Relaxed structures from a DFT study of these cases:
- tricarbonyl(trimethylenemethane)ruthenium adsorbed on a full inhibitor layer of butylphosphonic acid (bound by BuPO3H2 + OH* → PC4H10O3* + H2O; 5.4 per nm²) on amorphous Al2O3 with 7.2 OH per nm²
- the reaction [C4H10O3P]* + Ru(tmm)(CO)3 → [C4H10O3P]Ru(tmm)(CO)2* + CO (Ru(tmm)(CO)3 = tricarbonyl(trimethylenemethane)ruthenium) at a full inhibitor layer of butylphosphonic acid (bound by BuPO3H2 + OH* → PC4H10O3* + H2O; 5.4 per nm²) on amorphous Al2O3 with 7.2 OH per nm²
- the reaction O-H* + Ru(tmm)(CO)3 → O-Ru(CO)3(tmm·H)* (Ru(tmm)(CO)3 = tricarbonyl(trimethylenemethane)ruthenium) at a full inhibitor layer of butylphosphonic acid (bound by BuPO3H2 + OH* → PC4H10O3* + H2O; 5.4 per nm²) on amorphous Al2O3 with 7.2 OH per nm²
- the reaction Ru(tmm)(CO)3 → Ru(tmm)(CO)2* + CO (Ru(tmm)(CO)3 = tricarbonyl(trimethylenemethane)ruthenium) at a full inhibitor layer of butylphosphonic acid (bound by BuPO3H2 + OH* → PC4H10O3* + H2O; 5.4 per nm²) on amorphous Al2O3 with 7.2 OH per nm²
- tricarbonyl(trimethylenemethane)ruthenium adsorbed on a full inhibitor layer of butylphosphonic acid (bound by BuPO3H2 + OH* → PC4H10O3* + H2O; 5.4 per nm²), less one molecule per cell, on amorphous Al2O3 with 7.2 OH per nm²
- the reaction [C4H10O3P]* + Ru(tmm)(CO)3 → [C4H10O3P]Ru(tmm)(CO)2* + CO (Ru(tmm)(CO)3 = tricarbonyl(trimethylenemethane)ruthenium) at a full inhibitor layer of butylphosphonic acid (bound by BuPO3H2 + OH* → PC4H10O3* + H2O; 5.4 per nm²), less one molecule per cell, on amorphous Al2O3 with 7.2 OH per nm²
- the reaction Ru(tmm)(CO)3 → Ru(tmm)(CO)2* + CO (Ru(tmm)(CO)3 = tricarbonyl(trimethylenemethane)ruthenium) at a full inhibitor layer of butylphosphonic acid (bound by BuPO3H2 + OH* → PC4H10O3* + H2O; 5.4 per nm²), less one molecule per cell, on amorphous Al2O3 with 7.2 OH per nm²
- the reaction O-H* + Ru(tmm)(CO)3 → O-Ru(CO)3(tmm·H)* (Ru(tmm)(CO)3 = tricarbonyl(trimethylenemethane)ruthenium) at a full inhibitor layer of butylphosphonic acid (bound by BuPO3H2 + OH* → PC4H10O3* + H2O; 5.4 per nm²), less one molecule per cell, on amorphous Al2O3 with 7.2 OH per nm²

They can include metastable forms and reference structures, such as a clean host or a free molecule. Learned potentials proposed many of the starting structures, and made any amorphous part.

A slab (Al36C31H74O76P6Ru), relaxed in r2SCAN+rVV10 with the first 52 atoms held:
224
Lattice="10.3634 0 0 -0.0736 10.699 0 0 0 37.5" pbc="T T F"
H 0.559 4.656 6
H 9.607 0.713 6.199
H 5.632 10.403 6.731
O 0.467 5.129 6.829
O 9.748 10.666 6.761
H 9.216 6.821 7.071
O 5.081 10.394 7.52
H 5.85 3.325 7.611
H 1.074 0.032 7.696
O 8.667 6.339 7.703
O 9.895 2.857 7.856
O 7.309 9.059 7.923
O 7.394 1.112 8.008
O 5.21 2.731 8.013
O 2.407 3.369 8.13
Al 9.449 4.684 8.081
Al 1.776 5.05 8.104
O 2.843 6.349 8.106
Al 8.641 10.293 8.097
O 1.708 0.529 8.281
Al 1.059 2.227 8.485
Al 5.694 1.061 8.626
O 7.882 4.029 8.639
O 9.609 8.793 8.656
Al 8.473 2.212 8.85
Al 5.698 9.097 8.78
Al 8.071 7.672 8.858
O 3.776 9.044 9.201
Al 3.864 3.176 9.336
O 0.419 4.942 9.326
O 9.387 0.712 9.424
Al 3.141 7.388 9.432
O 4.031 1.361 9.509
O 6.329 7.542 9.528
Al 2.936 10.63 9.5
O 5.972 10.427 9.972
Al 6.879 4.149 10.114
O 0.801 2.328 10.245
O 5.134 4.168 10.174
Al 10.305 8.272 10.16
O 1.593 7.613 10.329
O 9.011 7.104 10.36
O 7.605 2.534 10.503
O 2.728 4.054 10.619
Al 0.226 0.58 10.739
O 4.096 6.629 10.674
Al 0.954 4.024 10.782
O 1.936 10.629 10.955
O 7.274 5.504 11.122
Al 5.875 6.843 11.183
O 9.971 9.604 11.252
Al 4.009 4.947 11.604
Al 8.901 5.941 11.701
Al 5.876 10.212 11.691
O 10.037 4.53 11.931
Al 8.234 1.935 12.051
Al 1.99 7.285 12.1
O 6.254 8.473 12.153
O 9.889 1.354 12.255
O 4.414 0.152 12.354
O 7.179 0.533 12.509
O 4.61 3.429 12.628
O 2.458 5.629 12.588
O 5.236 5.892 12.645
Al 2.542 10.349 12.646
O 0.302 7.469 12.678
Al 10.08 9.162 12.91
Al 4.163 1.796 13.121
O 2.778 8.557 13.097
O 7.759 3.226 13.208
O 2.48 1.449 13.314
O 8.591 5.999 13.448
O 0.894 10.28 13.467
Al 6.068 3.523 13.713
Al 0.734 1.333 13.797
Al 9.45 4.378 13.829
Al 6.993 8.459 13.791
O 8.714 8.647 13.847
Al 6.891 0.732 14.274
O 5.544 1.859 14.283
Al 2.104 5.362 14.303
Al 4.991 6.094 14.343
O 10.296 2.813 14.354
Al 9.764 7.032 14.422
O 0.409 5.496 14.585
O 6.228 9.823 14.662
O 6.156 7.311 14.819
O 3.342 6.599 14.87
O 5.755 4.645 15.008
Al 2.612 8.265 15.047
O 8.331 1.004 15.129
O 2.792 3.948 15.079
O 0.816 8.128 15.132
O 3.516 9.924 15.295
O 8.564 4.147 15.55
Al 9.066 2.475 15.619
H 2.877 10.6 15.611
O 1.091 0.764 15.686
H 6.573 6.901 15.681
H 0.503 8.356 16.019
O 8.944 7.253 16.053
Al 5.168 9.788 16.057
H 8.899 10.409 16.222
H 8.943 4.611 16.367
P 3.075 3.773 16.585
O 3.192 2.233 16.797
O 6.901 6.113 16.819
O 6.631 2.713 16.86
Al 6.117 4.468 16.863
O 9.556 10.208 16.939
O 5.917 0.359 16.999
P 0.286 0.728 16.97
O 2.593 8.157 16.967
O 9.858 2.039 17.147
O 4.344 4.433 17.075
O 5.042 8.46 17.17
H 0.799 4.085 17.262
P 8.351 6.545 17.277
H 1.784 5.539 17.409
H 3.844 2.076 17.591
C 1.772 4.456 17.577
O 9.144 5.36 17.733
P 6.155 1.623 17.844
P 3.762 8.03 17.961
H 7.813 8.691 18.197
H 2.168 0.985 18.309
H 1.434 10.058 18.345
C 1.248 0.415 18.419
H 8.207 0.718 18.622
O 4.863 1.949 18.588
O 3.904 6.66 18.561
C 8.089 7.718 18.613
O 6.467 4.455 18.699
H 3.691 10.204 18.952
C 7.413 1.309 19.079
C 2.051 4.154 19.05
H 7.208 7.342 19.146
H 10.07 8.424 19.125
H 1.877 3.09 19.239
H 7.847 2.288 19.301
H 3.105 4.344 19.265
C 3.525 9.188 19.319
H 4.664 6.32 19.536
C 9.275 7.81 19.569
H 2.466 9.107 19.572
H 0.062 1.714 19.677
H 1.34 6.039 19.743
H 9.702 6.813 19.694
C 0.573 0.748 19.754
H 5.009 2.852 19.899
H 0.155 4.75 19.875
H 10.163 0.004 19.97
C 1.216 4.983 20.011
P 6.095 4.681 20.138
H 6.751 10.254 20.186
C 6.859 0.636 20.342
O 5.325 5.982 20.383
H 5.293 8.457 20.38
H 5.826 0.946 20.507
C 4.332 8.929 20.602
H 2.344 1.557 20.663
O 5.248 3.461 20.663
H 8.117 5.645 20.831
H 8.509 9.374 20.833
C 1.579 0.809 20.904
H 8.199 3.901 20.858
C 8.888 8.356 20.936
H 2.038 10.558 20.985
C 7.571 4.75 21.145
H 4.565 9.894 21.059
H 3.262 7.147 21.172
H 8.05 7.768 21.331
C 1.661 4.767 21.447
H 8.698 0.684 21.475
C 7.65 0.962 21.602
H 2.705 5.065 21.567
C 3.572 8.091 21.624
H 0.499 8.967 21.568
H 1.595 3.715 21.734
H 7.639 2.046 21.75
C 10.047 8.331 21.917
H 2.652 8.617 21.9
H 0.09 7.322 22.021
C 0.942 1.135 22.245
H 0.349 2.052 22.199
H 1.062 5.34 22.156
H 0.281 0.336 22.583
H 5.322 7.313 22.619
C 7.322 4.758 22.652
H 6.993 9.894 22.722
C 7.078 0.282 22.838
H 6.763 3.86 22.938
H 6.683 5.609 22.914
C 4.396 7.831 22.875
H 9.755 8.677 22.911
H 6.048 0.607 23.016
H 1.704 1.273 23.014
H 9.257 3.983 23.181
H 4.092 4.52 23.212
H 9.168 5.735 23.158
H 3.645 2.749 23.36
H 4.658 8.767 23.376
C 8.618 4.833 23.451
H 3.845 7.215 23.589
H 7.662 0.52 23.729
C 3.905 3.674 23.86
O 1.317 6.708 24.551
C 8.374 4.844 24.953
C 1.799 5.752 24.959
O 0.249 2.287 25.147
C 4.559 3.623 25.128
H 4.931 5.759 25.149
H 7.749 5.695 25.239
C 1.129 3.002 25.307
H 7.861 3.934 25.274
H 9.308 4.916 25.513
H 3.884 1.605 25.55
Ru 2.612 4.162 25.642
C 4.731 4.891 25.766
C 4.145 2.56 25.99
H 5.124 4.92 26.775
H 4.525 2.53 27.004
C 2.181 4.481 27.475
O 1.965 4.669 28.583

A slab (Al36C31H74O76P6Ru), relaxed in r2SCAN+rVV10 with the first 52 atoms held:
224
Lattice="10.3634 0 0 -0.0736 10.699 0 0 0 37.5" pbc="T T F"
H 0.559 4.656 6
H 9.607 0.713 6.199
H 5.632 10.403 6.731
O 0.467 5.129 6.829
O 9.748 10.666 6.761
H 9.216 6.821 7.071
O 5.081 10.394 7.52
H 5.85 3.325 7.611
H 1.074 0.032 7.696
O 8.667 6.339 7.703
O 9.895 2.857 7.856
O 7.309 9.059 7.923
O 7.394 1.112 8.008
O 5.21 2.731 8.013
O 2.407 3.369 8.13
Al 9.449 4.684 8.081
Al 1.776 5.05 8.104
O 2.843 6.349 8.106
Al 8.641 10.293 8.097
O 1.708 0.529 8.281
Al 1.059 2.227 8.485
Al 5.694 1.061 8.626
O 7.882 4.029 8.639
O 9.609 8.793 8.656
Al 8.473 2.212 8.85
Al 5.698 9.097 8.78
Al 8.071 7.672 8.858
O 3.776 9.044 9.201
Al 3.864 3.176 9.336
O 0.419 4.942 9.326
O 9.387 0.712 9.424
Al 3.141 7.388 9.432
O 4.031 1.361 9.509
O 6.329 7.542 9.528
Al 2.936 10.63 9.5
O 5.972 10.427 9.972
Al 6.879 4.149 10.114
O 0.801 2.328 10.245
O 5.134 4.168 10.174
Al 10.305 8.272 10.16
O 1.593 7.613 10.329
O 9.011 7.104 10.36
O 7.605 2.534 10.503
O 2.728 4.054 10.619
Al 0.226 0.58 10.739
O 4.096 6.629 10.674
Al 0.954 4.024 10.782
O 1.936 10.629 10.955
O 7.274 5.504 11.122
Al 5.875 6.843 11.183
O 9.971 9.604 11.252
Al 4.009 4.947 11.604
Al 8.901 5.941 11.7
Al 5.877 10.211 11.691
O 10.037 4.531 11.931
Al 8.235 1.936 12.05
Al 1.992 7.284 12.101
O 6.256 8.472 12.152
O 9.889 1.355 12.255
O 4.415 0.152 12.353
O 7.18 0.533 12.508
O 4.609 3.43 12.63
O 2.46 5.628 12.593
O 5.236 5.893 12.645
Al 2.543 10.349 12.645
O 0.303 7.47 12.677
Al 10.082 9.163 12.91
Al 4.165 1.795 13.119
O 2.779 8.557 13.096
O 7.759 3.227 13.207
O 2.482 1.452 13.311
O 8.591 6 13.447
O 0.896 10.282 13.467
Al 6.068 3.524 13.713
Al 0.737 1.335 13.794
Al 9.45 4.379 13.828
Al 6.996 8.458 13.79
O 8.716 8.648 13.847
Al 6.893 0.732 14.274
O 5.546 1.859 14.281
Al 2.103 5.367 14.31
Al 4.991 6.097 14.344
O 10.297 2.814 14.352
Al 9.766 7.033 14.419
O 0.408 5.498 14.585
O 6.23 9.822 14.658
O 6.158 7.312 14.821
O 3.344 6.604 14.873
O 5.754 4.646 15.008
Al 2.612 8.269 15.048
O 8.334 1.002 15.129
O 2.776 3.961 15.111
O 0.817 8.129 15.13
O 3.517 9.927 15.288
O 8.563 4.146 15.549
Al 9.068 2.475 15.617
H 2.878 10.601 15.608
O 1.105 0.767 15.683
H 6.577 6.904 15.683
H 0.503 8.359 16.016
O 8.948 7.252 16.05
Al 5.168 9.785 16.051
H 8.91 10.415 16.216
H 8.949 4.608 16.365
P 3.073 3.788 16.613
O 3.182 2.247 16.821
O 6.634 2.711 16.849
O 6.907 6.115 16.823
Al 6.126 4.468 16.857
O 9.568 10.211 16.932
O 5.915 0.36 16.989
P 0.298 0.731 16.966
O 2.591 8.172 16.968
O 9.869 2.041 17.141
O 4.354 4.438 17.085
O 5.041 8.465 17.172
H 0.809 4.103 17.336
P 8.36 6.541 17.275
H 1.797 5.558 17.465
H 3.843 2.083 17.605
C 1.789 4.474 17.632
O 9.154 5.355 17.728
P 6.159 1.621 17.833
P 3.759 8.037 17.964
H 7.835 8.686 18.201
H 2.179 0.981 18.312
C 1.254 0.417 18.42
H 1.433 10.059 18.354
H 8.224 0.732 18.598
O 4.873 1.948 18.586
O 3.897 6.667 18.56
C 8.118 7.714 18.613
O 6.489 4.441 18.69
H 3.702 10.211 18.965
C 7.417 1.297 19.065
C 2.101 4.165 19.099
H 10.109 8.418 19.081
H 7.247 7.339 19.164
H 7.833 2.278 19.317
H 1.919 3.104 19.288
H 3.163 4.34 19.284
C 3.53 9.194 19.327
H 4.679 6.302 19.537
C 9.325 7.805 19.543
H 0.061 1.733 19.649
H 2.472 9.12 19.586
C 0.57 0.767 19.745
H 9.754 6.808 19.66
H 1.437 6.056 19.831
H 5.033 2.832 19.893
H 10.156 0.028 19.962
H 0.243 4.778 20.003
P 6.115 4.664 20.128
C 1.311 5 20.096
H 6.785 10.202 20.119
C 6.862 0.581 20.302
O 5.332 5.961 20.368
H 5.298 8.445 20.377
H 5.82 0.86 20.458
C 4.341 8.922 20.605
H 2.33 1.588 20.665
O 5.283 3.437 20.659
H 8.123 5.651 20.81
H 8.57 9.369 20.808
C 1.557 0.849 20.909
H 8.22 3.908 20.888
C 8.963 8.357 20.914
H 2.013 10.6 21.027
C 7.581 4.76 21.141
H 4.582 9.882 21.068
H 3.249 7.152 21.165
H 8.139 7.762 21.33
H 8.693 0.711 21.439
C 1.806 4.767 21.518
H 0.568 9.015 21.51
C 7.627 0.897 21.58
H 2.864 5.032 21.598
C 3.581 8.084 21.627
H 7.53 1.967 21.788
H 1.711 3.717 21.802
C 10.14 8.358 21.873
H 2.675 8.625 21.92
H 0.209 7.358 21.966
H 0.267 2.109 22.125
C 0.892 1.217 22.227
H 1.251 5.358 22.251
H 0.256 0.409 22.595
C 7.298 4.812 22.641
H 5.329 7.27 22.591
H 7.137 9.724 22.604
C 7.118 0.1 22.773
H 6.532 5.567 22.846
C 4.412 7.793 22.866
H 9.856 8.697 22.872
H 6.06 0.306 22.956
H 1.642 1.425 22.992
H 6.87 3.858 22.964
H 8.967 6.073 23.114
H 4.656 2.092 23.18
H 3.705 3.654 23.252
H 9.306 4.36 23.268
H 4.686 8.716 23.382
C 8.544 5.123 23.459
H 3.864 7.17 23.576
H 7.672 0.348 23.682
C 4.266 2.898 23.789
C 8.247 5.202 24.949
O 2.759 10.045 24.881
C 4.973 3.275 24.972
H 5.983 1.362 25.145
O 0.507 3.249 25.119
C 3.012 0.426 25.218
H 7.487 5.961 25.153
H 7.869 4.248 25.322
H 3.749 5.037 25.288
C 1.558 2.859 25.355
H 9.14 5.453 25.523
Ru 3.328 2.244 25.718
C 5.571 2.196 25.697
C 4.321 4.258 25.778
H 6.02 2.402 26.661
H 4.746 4.51 26.742
C 3.11 2.02 27.607
O 3.023 1.906 28.742

A slab (Al36C27H65O74P5Ru), relaxed in r2SCAN+rVV10 with the first 52 atoms held:
208
Lattice="10.3634 0 0 -0.0736 10.699 0 0 0 35" pbc="T T F"
H 0.559 4.656 6
H 9.607 0.713 6.199
H 5.632 10.403 6.731
O 0.467 5.129 6.829
O 9.748 10.666 6.761
H 9.216 6.821 7.071
O 5.081 10.394 7.52
H 5.85 3.325 7.611
H 1.074 0.032 7.696
O 8.667 6.339 7.703
O 9.895 2.857 7.856
O 7.309 9.059 7.923
O 7.394 1.112 8.008
O 5.21 2.731 8.013
O 2.407 3.369 8.13
Al 9.449 4.684 8.081
Al 1.776 5.05 8.104
O 2.843 6.349 8.106
Al 8.641 10.293 8.097
O 1.708 0.529 8.281
Al 1.059 2.227 8.485
Al 5.694 1.061 8.626
O 7.882 4.029 8.639
O 9.609 8.793 8.656
Al 8.473 2.212 8.85
Al 5.698 9.097 8.78
Al 8.071 7.672 8.858
O 3.776 9.044 9.201
Al 3.864 3.176 9.336
O 0.419 4.942 9.326
O 9.387 0.712 9.424
Al 3.141 7.388 9.432
O 4.031 1.361 9.509
O 6.329 7.542 9.528
Al 2.936 10.63 9.5
O 5.972 10.427 9.972
Al 6.879 4.149 10.114
O 0.801 2.328 10.245
O 5.134 4.168 10.174
Al 10.305 8.272 10.16
O 1.593 7.613 10.329
O 9.011 7.104 10.36
O 7.605 2.534 10.503
O 2.728 4.054 10.619
Al 0.226 0.58 10.739
O 4.096 6.629 10.674
Al 0.954 4.024 10.781
O 1.936 10.629 10.955
O 7.274 5.504 11.122
Al 5.875 6.843 11.183
O 9.971 9.604 11.252
Al 4.009 4.947 11.604
Al 8.912 5.924 11.705
Al 5.866 10.232 11.697
O 10.039 4.514 11.928
Al 8.254 1.916 12.028
Al 1.999 7.264 12.104
O 6.244 8.496 12.172
O 9.902 1.353 12.27
O 4.412 0.179 12.373
O 7.185 0.536 12.532
O 4.6 3.426 12.57
O 2.463 5.609 12.608
O 5.243 5.898 12.628
O 0.301 7.448 12.685
Al 2.541 10.344 12.659
Al 10.086 9.152 12.911
Al 4.141 1.822 13.14
O 7.791 3.24 13.127
O 2.782 8.545 13.076
O 2.46 1.466 13.324
O 8.609 5.961 13.464
O 0.892 10.273 13.476
Al 6.098 3.556 13.554
Al 0.726 1.326 13.834
Al 6.995 8.543 13.805
Al 9.374 4.319 13.86
O 8.721 8.645 13.855
Al 6.874 0.782 14.298
O 5.564 1.943 14.258
Al 2.147 5.309 14.342
Al 5.023 6.109 14.325
O 10.251 2.791 14.432
Al 9.813 6.982 14.398
O 0.425 5.419 14.61
O 6.21 9.88 14.705
O 5.922 4.696 14.841
O 3.385 6.587 14.848
O 6.21 7.319 14.8
O 3.028 3.97 15.074
O 0.852 8.076 15.14
Al 2.654 8.241 15.062
O 8.251 1.04 15.246
O 3.454 9.942 15.231
O 8.336 4.023 15.642
H 2.787 10.584 15.567
O 1.094 0.722 15.7
Al 9.074 2.461 15.743
H 6.504 7.177 15.724
O 8.961 7.191 16.024
H 0.526 8.35 16.008
Al 5.085 9.921 16.07
H 8.835 10.458 16.221
P 3.451 3.593 16.533
Al 6.649 4.352 16.461
O 3.369 2.051 16.607
H 4.282 1.533 16.737
O 5.371 0.693 16.914
O 4.832 4.07 16.933
O 2.746 8.105 16.942
O 9.521 10.16 16.881
P 0.292 0.634 16.989
H 9.308 4.641 16.998
O 5.197 8.473 17.011
O 7.041 6.011 17.087
O 9.918 1.97 17.223
H 1.253 3.832 17.206
P 8.484 6.515 17.293
H 2.159 5.33 17.482
C 2.188 4.242 17.601
O 9.437 5.335 17.691
H 5.567 1.004 17.847
O 7.142 3.305 17.833
P 3.988 7.895 17.863
O 4.234 6.515 18.342
H 1.475 9.872 18.298
C 1.203 0.202 18.443
H 2.085 0.845 18.492
H 7.847 8.407 18.545
C 8.571 7.6 18.694
H 9.567 8.054 18.666
H 3.619 10.046 18.841
H 5.198 5 18.964
C 2.352 3.867 19.072
O 5.509 1.903 19.184
H 2.701 2.832 19.168
P 6.408 3.101 19.186
C 3.849 9.053 19.237
H 0.258 3.471 19.345
H 3.129 4.492 19.516
H 5.911 9.603 19.53
O 5.708 4.463 19.611
H 9.705 10.456 19.586
C 0.34 0.333 19.707
H 0.04 1.377 19.826
C 1.05 4.045 19.838
H 0.741 5.091 19.773
H 2.992 8.739 19.836
C 8.349 6.867 20.021
H 8.993 5.983 20.053
H 7.318 6.504 20.079
C 5.094 9.164 20.115
H 8.443 3.686 20.291
H 8.08 1.964 20.401
H 5.429 8.166 20.423
C 7.643 2.965 20.485
H 1.24 9.5 20.85
H 4.502 0.305 20.973
H 2.031 0.383 21.034
O 1.666 7.056 21.034
C 0.997 10.56 20.957
H 9.695 8.145 21.082
C 8.679 7.757 21.209
H 8.015 8.627 21.206
C 1.19 3.625 21.29
C 4.825 10.048 21.33
H 1.475 2.574 21.37
H 6.905 0.114 21.568
H 0.26 3.763 21.846
H 1.965 4.205 21.791
C 7.027 3.184 21.871
H 4.046 9.583 21.948
H 6.096 2.611 21.95
H 6.744 4.236 21.964
H 4.346 4.865 22.074
C 2.06 6.873 22.095
C 0.257 0.078 22.225
C 6.065 10.316 22.169
H 9.581 10.269 22.165
H 5.109 7.178 22.347
H 0.06 1.139 22.389
C 8.581 7.019 22.535
H 9.258 6.159 22.551
H 6.496 9.393 22.564
H 7.57 6.64 22.707
H 8.898 3.337 22.925
H 5.913 0.268 23.018
H 8.186 1.737 22.959
C 7.947 2.803 23.022
C 4.128 4.84 23.137
H 0.708 10.397 23.104
C 4.885 7.109 23.405
H 8.842 7.664 23.377
H 3.874 3.871 23.549
Ru 2.772 6.492 23.822
C 4.733 5.813 23.989
H 5.233 7.927 24.024
C 7.333 3.118 24.38
C 1.313 5.395 24.4
H 6.375 2.604 24.505
H 7.146 4.189 24.484
O 0.46 4.711 24.738
C 2.224 8.104 24.699
H 7.989 2.812 25.196
O 1.935 9.077 25.228
C 4.275 5.809 25.344
H 4.031 4.861 25.807
H 4.611 6.594 26.01

A slab (Al36C27H65O74P5Ru), relaxed in r2SCAN+rVV10 with the first 52 atoms held:
208
Lattice="10.3634 0 0 -0.0736 10.699 0 0 0 35" pbc="T T F"
H 0.559 4.656 6
H 9.607 0.713 6.199
H 5.632 10.403 6.731
O 0.467 5.129 6.829
O 9.748 10.666 6.761
H 9.216 6.821 7.071
O 5.081 10.394 7.52
H 5.85 3.325 7.611
H 1.074 0.032 7.696
O 8.667 6.339 7.703
O 9.895 2.857 7.856
O 7.309 9.059 7.923
O 7.394 1.112 8.008
O 5.21 2.731 8.013
O 2.407 3.369 8.13
Al 9.449 4.684 8.081
Al 1.776 5.05 8.104
O 2.843 6.349 8.106
Al 8.641 10.293 8.097
O 1.708 0.529 8.281
Al 1.059 2.227 8.485
Al 5.694 1.061 8.626
O 7.882 4.029 8.639
O 9.609 8.793 8.656
Al 8.473 2.212 8.85
Al 5.698 9.097 8.78
Al 8.071 7.672 8.858
O 3.776 9.044 9.201
Al 3.864 3.176 9.336
O 0.419 4.942 9.326
O 9.387 0.712 9.424
Al 3.141 7.388 9.432
O 4.031 1.361 9.509
O 6.329 7.542 9.528
Al 2.936 10.63 9.5
O 5.972 10.427 9.972
Al 6.879 4.149 10.114
O 0.801 2.328 10.245
O 5.134 4.168 10.174
Al 10.305 8.272 10.16
O 1.593 7.613 10.329
O 9.011 7.104 10.36
O 7.605 2.534 10.503
O 2.728 4.054 10.619
Al 0.226 0.58 10.739
O 4.096 6.629 10.674
Al 0.954 4.024 10.781
O 1.936 10.629 10.955
O 7.274 5.504 11.122
Al 5.875 6.843 11.183
O 9.971 9.604 11.252
Al 4.009 4.947 11.604
Al 8.894 5.922 11.689
Al 5.807 10.255 11.703
O 10.022 4.474 11.89
Al 8.179 1.952 12.085
Al 1.997 7.261 12.08
O 6.204 8.522 12.189
O 9.843 1.379 12.285
O 4.348 0.21 12.384
O 2.455 5.593 12.525
O 7.119 0.552 12.55
O 5.265 5.906 12.646
O 0.283 7.437 12.637
O 4.55 3.465 12.663
Al 2.481 10.371 12.669
Al 10.052 9.139 12.901
O 2.75 8.548 13.06
Al 4.045 1.85 13.177
O 7.679 3.233 13.252
O 2.359 1.467 13.383
O 0.842 10.266 13.447
O 8.654 5.866 13.452
Al 9.599 4.306 13.707
Al 5.999 3.551 13.789
Al 6.972 8.584 13.818
O 8.7 8.6 13.836
Al 0.563 1.301 13.917
Al 2.236 5.236 14.249
Al 6.812 0.817 14.308
O 5.435 1.899 14.329
Al 9.862 6.934 14.313
O 0.538 5.405 14.445
Al 5.073 6.128 14.354
O 10.061 2.801 14.535
O 3.387 6.544 14.72
O 6.163 9.899 14.741
O 6.297 7.305 14.823
O 2.862 3.793 15.038
Al 2.632 8.176 14.968
O 5.725 4.7 15.071
O 0.847 8.057 15.101
O 8.17 1.119 15.264
O 3.371 9.862 15.268
H 2.703 10.511 15.576
O 0.736 0.575 15.659
H 6.747 7.038 15.655
O 9.084 6.929 15.919
Al 8.789 2.648 15.994
H 0.497 8.265 15.976
Al 5.008 9.928 16.085
H 8.49 10.54 16.19
O 9.171 4.44 16.309
P 3.082 3.327 16.504
O 2.863 1.794 16.589
O 7.095 3.079 16.622
H 6.545 2.288 16.723
H 3.813 1.35 16.797
O 2.838 7.821 16.845
P 8.723 5.795 16.869
O 9.113 10.112 16.863
P 10.337 0.489 16.969
O 5.041 0.686 16.973
O 4.471 3.512 17.029
Al 5.921 4.565 17.034
O 5.22 8.508 17.046
H 2.024 5.286 17.114
O 7.214 5.85 17.074
H 0.906 3.929 17.222
O 4.67 6.065 17.232
O 9.745 1.862 17.333
C 1.915 4.258 17.482
P 4.173 7.458 17.529
H 5.367 0.976 17.883
H 1.25 9.532 17.935
H 0.263 6.285 18.184
C 0.918 10.521 18.276
H 1.885 0.443 18.35
C 9.548 6.302 18.379
H 9.27 7.364 18.425
O 6.143 4.207 18.881
C 2.154 4.225 18.991
H 0.976 2.446 19.109
O 5.79 1.623 19.19
H 3.183 4.521 19.213
C 4 7.75 19.283
H 2.686 2.188 19.423
H 1.502 4.976 19.449
H 6.158 7.959 19.362
H 3.56 8.751 19.357
H 9.674 9.787 19.525
C 1.848 2.868 19.614
C 0.209 10.407 19.628
H 9.564 4.605 19.713
C 9.196 5.637 19.698
H 3.271 7.05 19.703
P 6.049 2.978 19.767
H 8.107 5.582 19.79
H 10.299 0.696 19.95
C 5.335 7.713 20.042
H 8.369 2.728 20.171
H 5.527 6.696 20.4
H 1.41 8.798 20.384
C 1.13 9.812 20.688
H 2.064 10.389 20.718
C 7.505 2.91 20.819
O 4.854 3.333 20.805
H 0.508 6.467 20.772
H 9.438 7.468 20.769
H 5.18 9.714 20.794
C 9.778 6.431 20.865
H 4.447 2.52 21.127
C 1.568 2.962 21.105
C 5.343 8.707 21.199
H 0.634 3.501 21.284
H 7.64 3.903 21.257
H 7.489 8.944 21.337
H 7.515 0.857 21.48
H 1.476 1.977 21.569
H 2.354 3.507 21.627
H 3.747 5.227 21.716
C 7.424 1.854 21.922
H 4.5 8.498 21.867
C 6.645 8.682 21.984
H 9.928 9.225 22.075
C 0.507 9.779 22.075
C 9.399 5.902 22.239
H 0.364 0.089 22.434
H 6.439 1.887 22.403
H 9.772 4.889 22.401
H 8.313 5.877 22.362
H 6.838 7.689 22.397
H 9.481 2.034 22.527
H 2.514 6.339 22.53
C 3.446 5.786 22.593
H 5.894 4.794 22.773
H 1.173 9.306 22.801
H 6.627 9.393 22.812
C 8.489 2.058 22.994
H 9.804 6.533 23.034
O 3.86 1.804 23.347
H 8.381 3.064 23.416
C 4.458 6.25 23.488
C 5.579 5.373 23.634
H 8.555 0.016 23.722
C 3.766 2.858 23.792
C 8.413 1.027 24.11
H 6.339 5.608 24.37
Ru 3.658 4.619 24.507
H 7.437 1.059 24.602
C 3.98 6.838 24.699
H 3.065 7.418 24.671
H 9.175 1.204 24.871
C 1.79 4.562 24.926
O 0.666 4.538 25.14
H 4.692 7.106 25.469
C 4.331 4.166 26.239
O 4.76 3.929 27.272
